Relaxed structures: In0.25Ga0.75As0.75Sb0.25/AlAs0.5625Sb0.4375 on InP(001)

Each layer is strained to the substrate's lattice, and an alloy is one quasirandom cell.

A superlattice of the two layers (Al24As32Ga20In4Sb16), relaxed in r2SCAN:
96
Lattice="8.3226 0 0 0 8.3226 0 0 0 35.2119" pbc="T T T"
Ga 4.261 0.079 0.582
Ga 8.229 0 0.65
Ga 4.128 4.101 0.717
Ga 0.013 4.158 0.71
As 6.194 0.004 2.091
As 2.083 4.153 2.135
As 6.223 4.158 2.055
Sb 2.132 8.318 2.094
Ga 6.169 2.114 3.454
Ga 6.153 6.205 3.481
Ga 2.163 2.161 3.573
Ga 2.178 6.148 3.599
Sb 8.289 2.048 4.984
As 4.2 2.194 4.952
As 4.2 6.106 5.022
Sb 8.288 6.291 5.037
In 4.239 0.02 6.441
Ga 4.196 4.107 6.546
Ga 8.209 0.044 6.618
In 0.004 4.135 6.754
Sb 2.017 0.077 8.105
As 6.278 0.098 8.109
As 2.233 4.065 8.126
As 6.112 4.066 8.116
Ga 6.224 2.098 9.588
In 6.23 6.233 9.585
Ga 2.107 2.155 9.686
In 2.098 6.153 9.707
As 4.2 2.089 11.047
As 8.29 2.13 11.046
As 4.207 6.235 11.216
As 8.281 6.204 11.223
Ga 4.238 0.038 12.454
Ga 8.23 0.042 12.479
Ga 4.2 4.128 12.506
Ga 8.284 4.126 12.578
Sb 2.102 0.022 13.947
As 6.202 0.023 13.932
As 2.125 4.138 13.883
As 6.197 4.139 13.964
Ga 6.147 6.242 15.329
Ga 6.136 2.08 15.353
Ga 2.191 2.208 15.396
Ga 2.174 6.114 15.361
Sb 8.32 2.128 16.821
As 4.16 6.205 16.838
Sb 8.321 6.197 16.838
As 4.166 2.118 16.869
Al 4.073 8.316 18.193
Al 0.114 0.018 18.342
Al 4.185 4.168 18.311
Al 8.29 4.143 18.479
As 2.127 0.015 19.737
As 2.112 4.15 19.733
Sb 6.221 0.009 19.765
As 6.207 4.146 19.826
Al 2.103 2.091 21.15
Al 2.038 6.237 21.088
Al 6.221 2.162 21.308
Al 6.323 6.152 21.254
As 0.058 2.095 22.585
As 4.101 2.098 22.64
As 0.077 6.229 22.601
Sb 4.119 6.236 22.705
Al 0.103 0.011 23.982
Al 0.115 4.153 23.998
Al 4.048 0.136 24.137
Al 4.036 4.035 24.155
As 2.027 0.043 25.554
Sb 6.283 0.048 25.557
As 2.025 4.121 25.558
Sb 6.282 4.119 25.561
Al 2.064 6.231 26.885
Al 1.972 2.095 27.004
Al 6.239 6.247 27.102
Al 6.378 2.081 27.226
As 0.085 2.101 28.604
Sb 4.107 2.094 28.598
Sb 0.063 6.232 28.603
Sb 4.082 6.223 28.604
Al 0.123 0.121 30.06
Al 0.044 4.05 30.125
Al 4.014 0.003 30.186
Al 4.123 4.151 30.251
As 6.291 4.108 31.522
As 2.019 0.042 31.637
Sb 6.275 0.031 31.569
As 2.031 4.124 31.623
Al 6.389 6.106 32.96
Al 1.938 6.238 32.95
Al 2.056 2.091 33.076
Al 6.254 2.196 33.093
As 4.16 2.132 34.431
Sb 4.167 6.206 34.366
As 8.312 2.107 34.493
As 8.318 6.212 34.481
